Relaxed structures from a DFT study of the etch step (*Ge)(*GeH)(*Si)SiF + HF(g) → (*GeH)(*Si)SiF2 + *GeH (HF breaking the Si-Ge back bond) on Si0.5Ge0.5(100)-(2×1), with one H on each dimer atom

They can include metastable forms, forms that only their symmetry keeps from distorting, and reference structures, such as a clean host or a free molecule. Many lattices were held, and may come from another functional. Learned potentials proposed many of the starting structures, and made any amorphous part.

A slab (2 F, 28 Ge, 24 H and 28 Si atoms), relaxed in r2SCAN+rVV10 with the first 32 atoms held:
82
Lattice="11.0667 0 0 0 11.0667 0 0 0 25" pbc="T T F"
H 3.598 0.842 6.015
H 9.121 0.841 6.005
H 4.704 1.916 6.021
H 10.257 1.954 6.036
H 0.807 3.582 6.037
H 6.372 3.599 6.016
H 1.93 4.685 6.029
H 7.483 4.721 6.046
H 9.133 6.326 6.044
H 3.584 6.371 6
H 4.724 7.489 6.036
H 10.237 7.505 6.044
H 0.831 9.102 6.049
H 6.342 9.119 6.042
H 1.928 10.234 6.016
H 7.467 10.225 6.018
Ge 2.767 0 6.959
Ge 8.3 0 6.959
Si 0 2.767 6.959
Ge 5.533 2.767 6.959
Ge 2.767 5.533 6.959
Si 8.3 5.533 6.959
Si 0 8.3 6.959
Si 5.533 8.3 6.959
Si 1.383 1.383 8.343
Ge 6.917 1.383 8.343
Si 4.15 4.15 8.343
Ge 9.683 4.15 8.343
Si 1.383 6.917 8.343
Si 6.917 6.917 8.343
Ge 4.15 9.683 8.343
Ge 9.683 9.683 8.343
Si 2.722 2.809 9.675
Si 0.051 5.512 9.705
Ge 5.532 5.535 9.729
Ge 2.752 8.28 9.746
Si 8.256 8.3 9.69
Si 5.548 11.049 9.718
Ge 11.066 0.045 9.766
Ge 8.336 2.739 9.793
Ge 4.115 1.386 10.991
Ge 9.666 6.9 10.995
Si 1.363 4.126 11.136
Si 6.938 4.165 11.067
Si 1.396 9.702 11.068
Si 9.718 1.397 11.241
Ge 4.157 6.919 11.231
Ge 6.905 9.667 11.172
Ge 5.544 2.772 12.373
Si 8.28 5.538 12.371
Ge 11.059 8.317 12.381
Si 2.767 11.056 12.367
Si 0.041 2.762 12.588
Ge 2.719 5.491 12.624
Si 5.531 8.313 12.648
Ge 8.343 11.051 12.646
Si 1.458 1.285 13.831
Si 6.993 6.856 13.849
Ge 6.829 1.425 13.947
Ge 4.207 4.064 13.946
Ge 9.642 4.238 13.87
Si 9.783 9.604 13.927
Si 4.077 9.776 13.85
Ge 1.292 6.982 13.958
Si 4.991 0.449 15.128
Si 6.072 5.057 15.059
Ge 8.805 7.778 15.147
Ge 2.265 8.88 15.15
Si 0.506 10.596 15.084
Ge 3.256 2.173 15.165
Ge 7.789 3.307 15.175
Si 10.533 6.044 15.168
H 5.346 0.034 16.516
H 0.159 11.016 16.473
H 2.829 2.531 16.603
H 8.165 2.997 16.641
F 5.625 5.517 16.578
H 10.863 5.641 16.563
F 2.992 5.701 16.59
H 8.362 8.155 16.577
H 2.672 8.564 16.603
H 3.914 5.678 16.75

A slab (2 F, 28 Ge, 24 H and 28 Si atoms), relaxed in r2SCAN+rVV10 with the first 32 atoms held:
82
Lattice="11.0667 0 0 0 11.0667 0 0 0 25" pbc="T T F"
H 3.598 0.842 6.015
H 9.121 0.841 6.005
H 4.704 1.916 6.021
H 10.257 1.954 6.036
H 0.807 3.582 6.037
H 6.372 3.599 6.016
H 1.93 4.685 6.029
H 7.483 4.721 6.046
H 9.133 6.326 6.044
H 3.584 6.371 6
H 4.724 7.489 6.036
H 10.237 7.505 6.044
H 0.831 9.102 6.049
H 6.342 9.119 6.042
H 1.928 10.234 6.016
H 7.467 10.225 6.018
Ge 2.767 0 6.959
Ge 8.3 0 6.959
Si 0 2.767 6.959
Ge 5.533 2.767 6.959
Ge 2.767 5.533 6.959
Si 8.3 5.533 6.959
Si 0 8.3 6.959
Si 5.533 8.3 6.959
Si 1.383 1.383 8.343
Ge 6.917 1.383 8.343
Si 4.15 4.15 8.343
Ge 9.683 4.15 8.343
Si 1.383 6.917 8.343
Si 6.917 6.917 8.343
Ge 4.15 9.683 8.343
Ge 9.683 9.683 8.343
Si 2.723 2.809 9.674
Si 0.052 5.512 9.706
Ge 5.531 5.535 9.729
Ge 2.753 8.281 9.746
Si 8.257 8.299 9.689
Si 5.548 11.049 9.719
Ge -0.001 0.045 9.766
Ge 8.335 2.741 9.791
Ge 4.117 1.388 10.994
Ge 9.665 6.899 10.996
Si 1.367 4.126 11.136
Si 6.94 4.167 11.067
Si 1.396 9.702 11.068
Si 9.718 1.399 11.238
Ge 4.156 6.921 11.232
Ge 6.905 9.664 11.172
Ge 5.547 2.776 12.374
Si 8.277 5.541 12.373
Ge 11.06 8.317 12.381
Si 2.769 11.055 12.369
Si 0.039 2.767 12.585
Ge 2.718 5.494 12.627
Ge 8.346 11.052 12.642
Si 5.533 8.309 12.65
Si 1.448 1.28 13.828
Ge 6.839 1.429 13.943
Ge 4.228 4.088 13.948
Ge 9.64 4.239 13.869
Si 6.987 6.851 13.855
Si 9.783 9.606 13.925
Si 4.077 9.772 13.852
Ge 1.284 6.978 13.963
Si 5.008 0.441 15.124
Ge 3.275 2.164 15.125
Si 6.079 5.067 15.105
Ge 8.796 7.786 15.144
Si 0.507 10.59 15.088
Ge 7.791 3.309 15.171
Si 10.517 6.05 15.169
Ge 2.267 8.873 15.154
H 5.346 0.042 16.52
F 2.546 5.3 16.543
H 0.16 11.015 16.476
H 2.853 2.535 16.584
H 8.181 2.981 16.631
F 5.715 5.492 16.619
H 10.823 5.652 16.57
H 8.355 8.167 16.573
H 2.675 8.547 16.606
H 2.785 4.407 16.655

A slab (2 F, 28 Ge, 24 H and 28 Si atoms), relaxed in r2SCAN+rVV10 with the first 32 atoms held:
82
Lattice="11.0667 0 0 0 11.0667 0 0 0 25" pbc="T T F"
H 3.598 0.842 6.015
H 9.121 0.841 6.006
H 4.704 1.916 6.021
H 10.257 1.954 6.036
H 0.807 3.582 6.037
H 6.372 3.599 6.017
H 1.93 4.685 6.029
H 7.483 4.721 6.046
H 9.133 6.326 6.044
H 3.584 6.371 6
H 4.724 7.488 6.036
H 10.237 7.505 6.044
H 0.831 9.102 6.049
H 6.342 9.119 6.042
H 1.928 10.234 6.017
H 7.467 10.225 6.018
Ge 2.767 0 6.959
Ge 8.3 0 6.959
Si 0 2.767 6.959
Ge 5.533 2.767 6.959
Ge 2.767 5.533 6.959
Si 8.3 5.533 6.959
Si 0 8.3 6.959
Si 5.533 8.3 6.959
Si 1.383 1.383 8.343
Ge 6.917 1.383 8.343
Si 4.15 4.15 8.343
Ge 9.683 4.15 8.343
Si 1.383 6.917 8.343
Si 6.917 6.917 8.343
Ge 4.15 9.683 8.343
Ge 9.683 9.683 8.343
Si 2.727 2.804 9.667
Si 0.024 5.523 9.698
Ge 5.536 5.539 9.731
Ge 2.767 8.279 9.745
Si 8.256 8.292 9.7
Si 5.558 11.026 9.724
Ge 11.064 0.05 9.764
Ge 8.332 2.754 9.795
Ge 4.128 1.375 10.979
Ge 9.642 6.89 11.029
Si 1.329 4.12 11.087
Si 6.95 4.191 11.083
Si 1.411 9.71 11.051
Si 9.712 1.407 11.235
Ge 4.17 6.919 11.243
Ge 6.903 9.631 11.206
Ge 5.557 2.773 12.344
Ge 0.001 8.337 12.352
Si 2.784 11.053 12.363
Ge 2.655 5.497 12.54
Si 8.265 5.539 12.455
Ge 8.336 0 12.636
Si 0.049 2.767 12.577
Si 5.545 8.265 12.731
Si 1.479 1.297 13.818
Ge 4.095 4.017 13.795
Ge 6.822 1.446 13.938
Ge 9.678 4.23 13.9
Ge 1.297 6.999 13.921
Si 9.832 9.663 13.885
Si 4.09 9.784 13.864
Si 7.048 6.856 14.013
H 5.042 5.009 14.499
Si 4.993 0.472 15.133
Ge 8.905 7.885 15.145
Ge 2.271 8.885 15.14
Si 0.533 10.622 15.072
Ge 3.257 2.193 15.16
Ge 7.916 3.182 15.247
Si 10.563 6.082 15.167
Si 6.778 5.253 15.801
H 5.352 0.071 16.524
H 0.166 11.032 16.459
H 2.822 2.593 16.583
H 8.481 2.638 16.58
H 10.932 5.698 16.558
H 8.518 8.318 16.572
H 2.659 8.53 16.592
F 5.45 5.198 16.696
F 7.83 5.757 16.921
